Relaxed point defects in Sr4GeSiB4O14 (P-4)

Each is one defect in a periodic cell, named by the atoms that it adds and removes. Nearby atoms may have rearranged, and its site needn't be the most stable one. Unless it was free, the lattice is the bulk crystal's, which may come from another functional.

Ge in place of one O atom (B16Ge5O55Si4Sr16, charge -5, atomic moments summing to 0.5 μB), relaxed in r2SCAN:
96
Lattice="-7.3191 -7.3191 0 7.3191 -7.3191 0 0 -7.3191 10.1774" pbc="T T T"
Ge 0.006 -14.572 0.084
Si 3.693 -10.981 0.085
Si -3.611 -10.86 0.087
B -2.634 -6.308 0.144
B -4.54 -8.21 0.244
B 4.675 -6.238 0.208
O 1.344 -7.562 0.566
O -1.272 -6.594 0.65
O 3.651 -7.19 0.689
O -3.555 -7.308 0.775
O -3.058 -4.988 0.877
O 4.171 -4.881 0.935
O -1.388 -13.956 1.012
O -4.108 -9.58 0.994
O -5.915 -7.845 1.014
O 3.231 -9.893 1.138
O 0.984 -12.167 1.175
O -1.215 -10.18 1.243
O 1.102 -4.386 1.234
O -1.034 -2.464 1.228
Sr 1.025 -9.525 1.992
Sr -1.099 -4.837 2.417
Sr 2.553 -13.344 2.53
Sr 2.488 -5.874 2.518
Sr -6.154 -9.674 2.636
Sr 4.684 -8.571 2.645
Sr -1.154 -12.111 2.684
Sr -2.329 -8.581 2.68
O 2.38 -8.054 3.634
O -4.562 -8.224 3.74
O -2.707 -13.673 3.831
O -2.576 -6.238 3.794
O 0.504 -13.543 3.972
O -0.393 -9.767 3.951
O -0.614 -15.983 4.183
O 0.758 -5.713 4.182
Ge 1.957 -11.046 4.271
O -5.013 -11.26 4.364
O -2.562 -10.442 4.429
O -0.093 -3.618 4.418
O 4.979 -10.221 4.531
Ge -0.137 -7.35 4.453
B -0.935 -17.22 5.001
B 2.644 -15.266 5.04
B 0.594 -12.392 5.041
B -6.369 -11.82 4.967
B -1.026 -10.395 5.032
B 2.378 -7.862 4.965
O -0.73 -11.835 5.076
B -2.788 -13.805 5.212
B -2.582 -6.351 5.188
Ge -0.011 -14.678 5.285
Si -3.726 -11.068 5.367
Si 3.825 -10.932 5.467
O -3.816 -14.842 5.698
O 3.605 -14.575 5.748
O 1.214 -7.859 5.736
O 1.497 -15.611 5.764
O -1.345 -6.862 5.831
O -3.251 -12.547 5.929
O 4.461 -12.405 5.914
O -1.6 -14.241 6.009
O 0.772 -13.18 6.259
O -0.839 -17.052 6.396
O -6.284 -11.949 6.363
O -0.935 -9.902 6.37
O -3.953 -10.194 6.675
O 3.56 -10.311 6.927
Sr 6.231 -12.139 7.516
Sr 1.266 -9.633 7.527
Sr -4.825 -13.416 7.64
Sr -1.212 -12.178 7.57
Sr -2.464 -8.501 7.576
Sr 1.253 -17.04 7.743
Sr 2.702 -13.041 7.665
Sr -2.43 -15.829 7.797
O 2.691 -15.306 8.804
O -2.753 -13.5 8.927
O 4.836 -13.459 9.023
O -4.728 -15.593 9.056
O -6.667 -13.319 9.194
O 0.895 -12.824 9.245
O -2.351 -17.861 9.305
O 2.414 -11.158 9.35
O -0.679 -8.543 9.271
O 2.378 -18.815 9.371
Ge -0.097 -14.447 9.406
O 0.013 -10.742 9.427
O -2.366 -10.384 9.36
O -0.015 -18.434 9.457
O -0.658 -16.275 9.455
B 0.962 -19.31 9.997
B -1.04 -17.496 10.033
B 1.049 -11.641 10
B -0.987 -9.901 10.017
B 2.563 -14.964 10.096

Ge in place of one Sr atom (B16Ge5O56Si4Sr15, charge +2), relaxed in r2SCAN:
96
Lattice="-7.3191 -7.3191 0 7.3191 -7.3191 0 0 -7.3191 10.1774" pbc="T T T"
Ge 7.104 -7.313 0.044
B -2.381 -6.003 0.067
B 2.671 -8.273 0.157
B 4.499 -6.314 0.172
B -4.361 -8.37 0.272
O 3.589 -7.321 0.703
O -2.953 -4.917 0.767
O 3.13 -9.704 0.874
O -4.107 -9.648 0.905
O -1.418 -6.731 0.862
O 5.771 -6.596 0.922
O 4.064 -4.942 0.908
O 1.353 -7.951 0.97
O -4.188 -7.262 1.14
O 0.97 -4.782 1.17
O -1.141 -2.662 1.156
O -1.035 -9.849 1.281
O 1.264 -12.409 1.366
O -6.607 -7.888 1.431
Ge 1.761 -14.028 2.299
Sr -1.272 -12.068 2.511
Sr -6.149 -9.978 2.485
Sr 1.255 -9.862 2.514
Sr 4.808 -8.521 2.563
Sr 2.46 -6.156 2.603
Sr -1.249 -4.818 2.563
Sr -2.492 -8.355 2.662
O 0.555 -13.521 3.6
O -4.848 -8.036 3.674
O -2.631 -13.575 3.834
O 2.609 -8.384 3.932
O -2.454 -6.25 3.948
O -0.619 -16.106 4.111
O -4.928 -11.497 4.123
O 4.968 -10.45 4.228
O -2.333 -10.389 4.198
O -0.545 -8.682 4.156
O 0.609 -5.95 4.202
O 2.36 -11.378 4.31
O 0.018 -10.98 4.394
O -0.004 -3.697 4.388
Ge -0.013 -14.642 4.875
B -0.973 -9.966 4.91
B 6.358 -10.049 4.92
B 0.921 -4.649 4.943
Si -3.679 -10.926 5.016
B 1.143 -11.476 5.056
B 2.647 -15.418 5.153
B -2.684 -13.683 5.192
Si 3.72 -10.937 5.162
Ge 0.007 -7.323 5.161
B 4.637 -13.626 5.282
B 2.753 -8.262 5.294
O -4.297 -9.545 5.715
O -3.586 -14.616 5.822
O 3.638 -14.574 5.753
O 1.357 -15.101 5.904
O -1.308 -13.93 5.862
O -3.167 -12.167 5.967
O 4.225 -12.249 6.012
O 3.196 -9.645 6.053
O 1.433 -7.887 6.082
O -1.364 -6.733 6.131
O -1.021 -17.227 6.299
O -6.245 -12.04 6.309
O 1.117 -11.868 6.331
O -1.03 -9.832 6.283
Sr -1.178 -12.057 7.444
Sr 1.202 -17.128 7.52
Sr -2.546 -8.48 7.638
Sr -2.421 -15.842 7.673
Sr -4.768 -13.414 7.656
Sr 2.499 -13.392 7.668
Sr 6.152 -12.129 7.653
Sr 1.235 -9.716 7.709
O -2.516 -13.56 8.943
O 2.524 -15.695 8.966
O 4.652 -13.55 8.97
O -4.579 -15.621 9.14
O -0.529 -16.124 9.245
O 0.572 -13.281 9.205
O -2.41 -10.428 9.199
O -0.619 -8.708 9.234
O -2.31 -17.805 9.347
O -6.644 -13.377 9.327
O 2.348 -11.431 9.278
O 2.369 -18.927 9.392
O -0.059 -11.012 9.414
O 0.065 -18.439 9.717
B 0.87 -11.963 9.992
B -1.021 -10.074 9.976
B 1.085 -19.433 10.085
B -0.9 -17.404 10.113
Ge 0.027 -14.694 10.143
Si 3.663 -10.992 10.151
Si -3.641 -10.949 10.151

Ge in place of one Sr atom (B16Ge5O56Si4Sr15, charge +1, atomic moments summing to 0.8 μB), loosely relaxed in r2SCAN:
96
Lattice="-7.3191 -7.3191 0 7.3191 -7.3191 0 0 -7.3191 10.1774" pbc="T T T"
Si 3.672 -10.974 0.013
B -4.196 -8.392 0.045
Ge 7.196 -7.275 0.086
B 2.671 -8.272 0.164
B -2.711 -6.281 0.172
B 4.529 -6.334 0.18
O -3.723 -7.274 0.711
O 3.605 -7.318 0.719
O -4.117 -9.626 0.814
O -3.085 -4.956 0.834
O 3.116 -9.696 0.887
O 1.35 -7.928 0.946
O -1.407 -6.736 0.943
O 4.087 -4.935 0.896
O 5.811 -6.623 0.952
O -1.064 -9.867 1.242
O 1.011 -4.734 1.182
O -1.077 -2.593 1.201
O 1.112 -12.207 1.307
O -6.29 -7.708 1.359
Ge 1.804 -13.684 2.366
Sr -1.315 -12.057 2.528
Sr -6.124 -9.875 2.474
Sr 1.207 -9.813 2.504
Sr -1.26 -4.825 2.516
Sr 4.782 -8.523 2.595
Sr 2.451 -6.122 2.593
Sr -2.542 -8.361 2.667
O 0.46 -13.523 3.632
O -2.658 -13.562 3.843
O -4.787 -8.27 3.832
O 2.58 -8.374 3.917
O -2.426 -6.279 3.981
O -0.63 -16.107 4.114
O -4.947 -11.49 4.18
O 4.954 -10.478 4.211
O -2.36 -10.402 4.226
O -0.588 -8.689 4.176
O 0.614 -5.953 4.187
O 2.334 -11.402 4.293
O 0.005 -10.97 4.391
O 0.003 -3.698 4.354
Ge 0.001 -14.666 4.915
B 6.367 -10.069 4.899
B -0.996 -9.98 4.934
B 0.955 -4.626 4.925
B 1.114 -11.504 5.047
Si 3.703 -10.961 5.143
Si -3.679 -10.947 5.076
Ge -0.01 -7.31 5.144
B 2.682 -15.513 5.225
B -2.714 -13.647 5.211
B 4.642 -13.668 5.309
B 2.728 -8.262 5.281
O -3.617 -14.622 5.81
O 3.659 -14.62 5.809
O -1.317 -13.963 5.89
O -4.235 -9.633 5.913
O 1.358 -15.142 5.963
O 4.196 -12.265 6.014
O -3.144 -12.241 5.955
O 3.176 -9.663 6.021
O 1.407 -7.901 6.064
O -1.36 -6.746 6.153
O -1.019 -17.258 6.278
O -6.252 -12.039 6.301
O 1.088 -11.921 6.313
O -1.049 -9.878 6.308
Sr -1.203 -12.122 7.55
Sr 1.185 -17.126 7.561
Sr -2.402 -15.832 7.603
Sr 6.138 -12.127 7.624
Sr -4.787 -13.432 7.665
Sr 2.493 -13.423 7.673
Sr 1.202 -9.759 7.657
Sr -2.518 -8.497 7.693
O -4.58 -15.715 8.95
O 2.552 -15.689 8.972
O -2.566 -13.601 8.968
O 4.676 -13.56 8.984
O -0.572 -16.065 9.241
O 0.574 -13.261 9.225
O 0.647 -20.623 9.3
O -2.332 -17.798 9.296
O 2.344 -11.467 9.268
O -2.382 -10.421 9.283
O -0.566 -8.672 9.278
O 2.356 -18.871 9.358
O -0.037 -10.979 9.441
O 0.044 -18.351 9.595
B 1.032 -19.325 10.025
B 0.907 -11.936 9.998
B -0.987 -10.041 10.017
B -0.933 -17.358 10.063
Si 3.662 -10.999 10.126
Ge -0.028 -14.648 10.176

Ge in place of one Si atom (B16Ge5O56Si3Sr16, charge -2), loosely relaxed in r2SCAN:
96
Lattice="-7.3191 -7.3191 0 7.3191 -7.3191 0 0 -7.3191 10.1774" pbc="T T T"
B -4.622 -8.377 0.146
B 2.63 -8.045 0.138
B -2.626 -6.589 0.139
B 4.622 -6.256 0.144
Ge 3.659 -10.98 0.617
O -3.604 -7.553 0.674
O 3.597 -7.073 0.671
O 2.961 -9.244 0.779
O -2.948 -5.387 0.781
O -3.046 -12.187 0.874
O -4.269 -9.765 0.874
O -5.93 -7.91 0.932
O 5.927 -6.729 0.932
O 1.332 -7.681 0.97
O -1.333 -6.961 0.973
O 0.949 -12.118 1.219
O -1.032 -9.924 1.177
O 1.035 -4.715 1.18
O -0.954 -2.524 1.22
Sr 1.232 -9.791 2.418
Sr -1.228 -4.849 2.421
Sr 2.569 -13.412 2.494
Sr -1.181 -12.147 2.5
Sr -6.138 -9.808 2.498
Sr 4.752 -8.547 2.497
Sr -2.5 -8.564 2.584
Sr 2.496 -6.077 2.591
O -2.597 -13.599 3.897
O -4.722 -8.359 3.897
O 2.562 -8.338 3.903
O -2.562 -6.302 3.903
O -0.608 -16.012 4.122
O 0.611 -13.261 4.121
O -0.596 -8.701 4.148
O 0.597 -5.938 4.149
O -4.95 -11.487 4.21
O 2.352 -11.518 4.229
O -2.369 -10.47 4.211
O 4.966 -10.438 4.232
O 0.004 -10.964 4.349
O -0.004 -3.675 4.348
B 0.953 -11.921 4.906
B -0.96 -10.033 4.92
B 6.366 -10.035 4.904
B 0.961 -4.606 4.921
Ge 0.002 -14.636 5.073
Si -3.66 -10.979 5.103
Si 3.658 -10.979 5.075
Ge 0.002 -7.32 5.094
B 2.71 -15.587 5.266
B -2.709 -13.689 5.266
B 4.619 -13.699 5.268
B 2.7 -8.258 5.268
O -3.664 -14.634 5.831
O 3.664 -14.641 5.833
O 1.379 -15.242 6.027
O -1.377 -14.033 6.024
O -3.141 -12.269 5.988
O 4.196 -12.265 5.963
O -4.176 -9.687 5.989
O 3.125 -9.691 5.964
O 1.381 -7.903 6.053
O -1.38 -6.737 6.05
O -0.988 -17.224 6.277
O -6.247 -12.058 6.288
O 0.988 -12.05 6.279
O -1.072 -9.9 6.288
Sr -2.5 -15.896 7.633
Sr 2.497 -13.368 7.635
Sr 6.171 -12.136 7.56
Sr 1.157 -9.825 7.564
Sr 1.262 -17.152 7.674
Sr -1.261 -12.135 7.677
Sr -4.751 -13.422 7.784
Sr -2.56 -8.534 7.782
O -4.771 -15.754 8.948
O 2.449 -15.413 8.916
O -2.448 -13.86 8.916
O 4.773 -13.521 8.947
O 0.598 -20.607 9.194
O -0.53 -16.077 9.174
O 0.534 -13.2 9.178
O -0.598 -8.67 9.193
O -2.381 -17.743 9.267
O 2.383 -11.53 9.27
O 2.32 -18.842 9.447
O -0.035 -18.349 9.444
O 0.034 -10.929 9.446
O -2.322 -10.432 9.445
B 1.002 -19.245 10.014
B -0.943 -17.372 9.987
B 0.944 -11.905 9.99
B -1.005 -10.034 10.015
Ge -0.002 -14.638 10.081
Si 3.661 -10.976 10.144
Ge 0 -7.32 10.164

Ge in place of one Si atom (B16Ge5O56Si3Sr16, charge -1, atomic moments summing to 0.7 μB), loosely relaxed in r2SCAN:
96
Lattice="-7.3191 -7.3191 0 7.3191 -7.3191 0 0 -7.3191 10.1774" pbc="T T T"
B -4.616 -8.351 0.161
B 2.667 -8.131 0.175
B -2.665 -6.505 0.176
B 4.617 -6.286 0.161
Ge 3.659 -10.977 0.324
O -3.624 -7.484 0.702
O 3.625 -7.153 0.702
O -4.244 -9.744 0.875
O 3.006 -9.356 0.888
O -5.94 -7.918 0.946
O 5.941 -6.72 0.945
O -3.006 -5.279 0.887
O 4.246 -4.893 0.877
O 1.349 -7.759 0.969
O -1.347 -6.878 0.968
O 1.017 -12.07 1.203
O -1.038 -9.913 1.179
O 1.038 -4.725 1.179
O -1.018 -2.566 1.202
Sr 2.536 -13.453 2.549
Sr -1.183 -12.14 2.491
Sr -6.135 -9.818 2.489
Sr 1.197 -9.779 2.465
Sr -1.196 -4.861 2.467
Sr -2.507 -8.551 2.59
Sr 4.785 -8.501 2.55
Sr 2.507 -6.086 2.59
O -2.587 -13.59 3.9
O -4.733 -8.368 3.899
O 2.569 -8.34 3.902
O -2.57 -6.299 3.901
O -0.603 -16.014 4.121
O 0.605 -13.26 4.121
O -0.597 -8.699 4.145
O 0.598 -5.939 4.147
O -4.951 -11.491 4.213
O 2.36 -11.509 4.201
O -2.367 -10.466 4.213
O 4.961 -10.448 4.201
O 0.002 -10.97 4.352
O -0.001 -3.668 4.351
B 0.958 -11.924 4.899
B -0.961 -10.035 4.919
B 6.362 -10.032 4.899
B 0.961 -4.603 4.918
Ge 0.001 -14.637 5.073
Si -3.659 -10.979 5.104
Si 3.66 -10.978 5.068
Ge 0 -7.32 5.095
B 2.708 -15.593 5.268
B -2.709 -13.683 5.269
B 4.611 -13.692 5.266
B 2.708 -8.266 5.267
O -3.659 -14.637 5.827
O 3.659 -14.639 5.827
O 1.375 -15.237 6.032
O -1.376 -14.039 6.031
O -3.141 -12.273 5.985
O 4.186 -12.267 5.958
O -4.179 -9.684 5.984
O 3.133 -9.689 5.959
O 1.38 -7.906 6.05
O -1.381 -6.733 6.048
O -1.02 -17.22 6.27
O -6.26 -12.054 6.286
O 1.022 -12.056 6.27
O -1.059 -9.902 6.286
Sr 1.238 -17.131 7.628
Sr -1.234 -12.143 7.626
Sr 6.135 -12.134 7.565
Sr 1.185 -9.822 7.566
Sr -2.508 -15.865 7.667
Sr -4.78 -13.444 7.732
Sr 2.511 -13.414 7.668
Sr -2.541 -8.512 7.731
O -4.762 -15.733 8.965
O 2.514 -15.53 8.962
O -2.512 -13.745 8.963
O 4.765 -13.541 8.965
O 0.6 -20.593 9.207
O -0.553 -16.053 9.186
O 0.554 -13.222 9.186
O -0.598 -8.682 9.206
O 2.317 -18.837 9.341
O -2.374 -17.75 9.272
O 2.375 -11.525 9.272
O -2.316 -10.438 9.34
O -0.026 -18.33 9.44
O 0.027 -10.945 9.44
B 0.985 -19.243 9.997
B -0.952 -17.363 9.987
B 0.952 -11.913 9.987
B -0.985 -10.033 9.996
Ge 0.001 -14.638 10.117
Si 3.661 -10.979 10.147
Ge 0.001 -7.319 10.169

Ge in place of one B atom (B15Ge5O56Si4Sr16, charge +1), relaxed in r2SCAN:
96
Lattice="-7.3191 -7.3191 0 7.3191 -7.3191 0 0 -7.3191 10.1774" pbc="T T T"
Si 3.643 -10.985 0.013
Ge 7.303 -7.324 0.012
B -4.615 -8.289 0.176
B 2.709 -8.294 0.175
B -2.722 -6.372 0.176
B 4.611 -6.386 0.177
O -3.668 -7.331 0.724
O 3.648 -7.328 0.722
O -4.194 -9.685 0.876
O 3.124 -9.689 0.895
O -5.947 -7.924 0.948
O 1.372 -7.905 0.93
O -1.399 -6.732 0.949
O -3.15 -4.966 0.886
O 4.161 -4.965 0.864
O 5.921 -6.745 0.967
O 1.015 -12.052 1.22
O -1.073 -9.888 1.187
O 1.026 -4.743 1.203
O -1.063 -2.585 1.214
Sr -1.276 -12.127 2.424
Sr 1.163 -9.774 2.418
Sr 2.515 -13.483 2.516
Sr -6.123 -9.845 2.49
Sr -1.203 -4.829 2.492
Sr -2.539 -8.512 2.575
Sr 4.785 -8.524 2.591
Sr 2.487 -6.122 2.585
O -2.603 -13.587 3.885
O -4.755 -8.369 3.911
O 2.551 -8.372 3.889
O -2.609 -6.275 3.907
O 0.538 -13.464 4.05
O -0.605 -16.082 4.093
O 2.527 -11.476 4.106
O -0.672 -8.644 4.141
O 0.594 -5.95 4.138
O -4.97 -11.515 4.212
O -0.132 -10.89 4.214
O 5.003 -10.458 4.208
O -2.431 -10.402 4.21
O 0.004 -3.69 4.361
Ge 1.004 -11.978 4.949
B 6.371 -10.061 4.889
B -1.083 -9.945 4.874
B 0.959 -4.626 4.916
Ge -0.064 -14.787 5.132
Si -3.697 -10.977 5.101
Si 3.757 -10.949 5.124
Ge -0.016 -7.303 5.1
B -2.742 -13.666 5.25
B 2.703 -15.603 5.275
B 4.597 -13.706 5.27
B 2.682 -8.261 5.252
O -3.671 -14.644 5.809
O 3.635 -14.634 5.837
O -1.381 -14.016 6.032
O -3.145 -12.274 5.965
O 4.16 -12.264 6.006
O -4.209 -9.686 5.992
O 3.111 -9.704 5.972
O 1.365 -7.924 6.036
O -1.403 -6.723 6.05
O 1.366 -15.224 6.071
O -1.031 -17.19 6.263
O -6.285 -12.076 6.289
O -1.056 -9.914 6.251
O 1.031 -12.059 6.643
Sr 1.191 -17.163 7.601
Sr 6.12 -12.14 7.597
Sr -2.523 -15.842 7.691
Sr -4.83 -13.438 7.69
Sr -1.273 -12.13 7.664
Sr 1.181 -9.771 7.674
Sr -2.502 -8.545 7.681
Sr 2.56 -13.499 7.825
O -4.739 -15.672 8.984
O 2.592 -15.72 8.985
O -2.604 -13.614 8.984
O 4.77 -13.627 8.989
O 0.585 -20.58 9.247
O -0.608 -16.024 9.217
O 0.573 -13.258 9.237
O -0.612 -8.705 9.244
O 2.343 -18.829 9.317
O -2.38 -17.78 9.284
O 2.343 -11.498 9.303
O -2.386 -10.457 9.309
O -0.017 -18.302 9.463
O -0.024 -10.981 9.469
B 0.94 -19.249 10.02
B -0.98 -17.347 9.995
B 0.937 -11.932 10.012
B -0.975 -10.037 10.027
Ge -0.023 -14.641 10.171
Si 3.644 -10.98 10.17

Ge in place of one B atom (B15Ge5O56Si4Sr16, charge -1), loosely relaxed in r2SCAN:
96
Lattice="-7.3191 -7.3191 0 7.3191 -7.3191 0 0 -7.3191 10.1774" pbc="T T T"
Ge 0.005 -14.616 0.023
Si -3.658 -10.954 0.013
Si 3.658 -10.958 0.015
Ge 0.001 -7.313 0.037
B 4.586 -6.371 0.143
B -4.558 -8.27 0.162
B 2.707 -8.297 0.2
B -2.696 -6.342 0.198
O -3.648 -7.291 0.749
O 3.644 -7.317 0.727
O -4.152 -9.657 0.904
O 3.137 -9.673 0.906
O -5.899 -7.955 0.861
O 5.892 -6.689 0.863
O -3.13 -4.938 0.884
O 4.162 -4.949 0.867
O 1.373 -7.921 0.986
O -1.375 -6.711 0.989
O 1.077 -11.998 1.178
O -1.022 -9.884 1.188
O 1.022 -4.668 1.242
O -1.062 -2.538 1.211
Sr -1.223 -12.157 2.431
Sr 1.213 -9.822 2.53
Sr -1.208 -4.788 2.532
Sr 2.437 -13.482 2.555
Sr -6.182 -9.721 2.558
Sr -2.492 -8.505 2.599
Sr 2.481 -6.095 2.58
Sr 4.917 -8.427 2.651
O 0.126 -14.156 3.066
O -2.699 -13.491 3.863
O -4.656 -8.375 3.885
O 2.619 -8.344 3.898
O -2.588 -6.29 3.914
O 2.508 -11.448 4.135
O -0.578 -8.711 4.139
O 0.603 -5.967 4.141
O -4.964 -11.5 4.226
O 4.997 -10.501 4.218
O -2.404 -10.415 4.217
O -0.685 -16.152 4.317
O -0.108 -11.022 4.322
O 0.013 -3.71 4.407
Ge 0.054 -14.57 4.786
B -1.023 -10.032 4.903
B 0.975 -4.633 4.934
B 6.36 -10.088 4.988
Ge 1.019 -12.245 5.074
Si -3.678 -10.968 5.107
Si 3.734 -10.958 5.119
Ge 0.009 -7.333 5.101
B -2.684 -13.632 5.231
B 2.687 -15.58 5.261
B 4.59 -13.689 5.278
B 2.758 -8.261 5.264
O -3.597 -14.63 5.819
O 3.629 -14.621 5.847
O 1.348 -15.26 5.917
O -1.312 -13.929 5.866
O 4.169 -12.283 6
O -3.137 -12.24 6.003
O -4.192 -9.684 6.002
O 3.166 -9.666 5.975
O 1.415 -7.889 6.042
O -1.382 -6.756 6.051
O -6.253 -12.1 6.306
O -1.06 -9.894 6.276
O -1.087 -17.383 6.375
O 1.122 -11.833 6.769
Sr 1.173 -17.126 7.538
Sr -2.442 -15.832 7.641
Sr 6.127 -12.183 7.61
Sr -1.201 -12.116 7.629
Sr -4.765 -13.427 7.685
Sr 1.203 -9.693 7.687
Sr -2.53 -8.531 7.673
Sr 2.517 -13.473 7.793
O 4.681 -13.602 8.948
O -4.603 -15.664 8.964
O 2.554 -15.71 9.006
O -2.545 -13.592 9.006
O 0.626 -20.569 9.235
O -0.584 -15.996 9.234
O -0.615 -8.665 9.235
O 2.38 -18.796 9.282
O -2.358 -17.765 9.303
O 0.592 -13.237 9.294
O 2.346 -11.463 9.344
O -2.371 -10.433 9.308
O 0.007 -18.284 9.43
O -0.014 -10.946 9.48
B 0.983 -19.209 9.99
B -0.949 -17.338 9.998
B 0.953 -11.876 10.047
B -0.969 -10 10.024

Ge in place of one B atom (B15Ge5O56Si4Sr16, charge -2, atomic moments summing to 0.8 μB), loosely relaxed in r2SCAN:
96
Lattice="-7.3191 -7.3191 0 7.3191 -7.3191 0 0 -7.3191 10.1774" pbc="T T T"
Ge -0.004 -14.61 0.027
Si -3.666 -10.956 0.026
Si 3.645 -10.961 0.009
Ge -0.016 -7.319 0.053
B -4.576 -8.276 0.17
B 2.709 -8.297 0.199
B -2.715 -6.353 0.204
B 4.587 -6.365 0.154
O 3.646 -7.316 0.736
O -3.665 -7.299 0.761
O -4.164 -9.662 0.915
O 3.125 -9.663 0.876
O -5.912 -7.956 0.861
O 5.888 -6.684 0.873
O -3.127 -4.946 0.856
O 4.163 -4.945 0.885
O 1.37 -7.92 0.985
O -1.388 -6.713 1.006
O 1.043 -12.02 1.15
O -1.037 -9.904 1.183
O -1.075 -2.521 1.217
O 1.006 -4.654 1.263
Sr -1.212 -12.166 2.478
Sr 1.224 -9.838 2.528
Sr 2.442 -13.43 2.587
Sr -6.177 -9.686 2.593
Sr -2.499 -8.527 2.611
Sr 2.486 -6.089 2.588
Sr -1.242 -4.762 2.552
Sr 4.912 -8.433 2.696
O 0.147 -14.111 3.088
O 2.904 -11.242 3.584
O -2.694 -13.525 3.904
O -4.635 -8.376 3.902
O 2.559 -8.28 3.869
O -2.542 -6.34 3.889
O -0.584 -8.726 4.139
O 0.597 -5.959 4.139
O -4.938 -11.51 4.231
O -2.376 -10.462 4.229
O -0.594 -16.11 4.34
O 5.137 -10.412 4.287
O -0.048 -11.032 4.369
O 0.064 -3.686 4.424
Ge 0.038 -14.495 4.843
Si 3.74 -10.948 4.918
B -0.99 -10.057 4.919
B 0.994 -4.628 4.94
B 6.415 -10.039 5.016
Si -3.661 -10.984 5.128
Ge -0.009 -7.332 5.084
Ge 1.107 -12.27 5.163
B 2.694 -8.279 5.236
B 2.69 -15.552 5.274
B -2.713 -13.686 5.277
B 4.592 -13.672 5.252
O -3.672 -14.667 5.829
O 3.659 -14.613 5.847
O 4.156 -12.263 5.87
O 3.087 -9.726 5.855
O 1.397 -15.252 5.952
O -1.421 -14.017 5.963
O -3.171 -12.266 6.032
O -4.154 -9.702 6.026
O 1.369 -7.92 6.04
O -1.376 -6.732 6.052
O -6.242 -12.112 6.311
O -1.062 -9.893 6.287
O -1.007 -17.338 6.415
O 0.956 -11.927 6.893
Sr 1.201 -17.128 7.536
Sr -2.453 -15.854 7.622
Sr 6.106 -12.152 7.574
Sr -4.792 -13.45 7.69
Sr -1.272 -12.129 7.65
Sr 1.192 -9.74 7.665
Sr -2.516 -8.528 7.666
Sr 2.496 -13.474 7.788
O -4.625 -15.686 8.97
O 2.558 -15.686 9.002
O -2.567 -13.635 9.011
O 4.677 -13.586 8.956
O 0.595 -20.575 9.21
O -0.601 -15.997 9.242
O -0.616 -8.665 9.238
O 2.372 -18.804 9.271
O -2.376 -17.77 9.3
O 0.584 -13.238 9.328
O -2.382 -10.425 9.308
O -0.007 -18.284 9.408
O 2.34 -11.47 9.36
O -0.03 -10.948 9.495
B 0.956 -19.218 9.971
B -0.961 -17.343 9.993
B -0.975 -9.992 10.031
B 0.933 -11.882 10.065
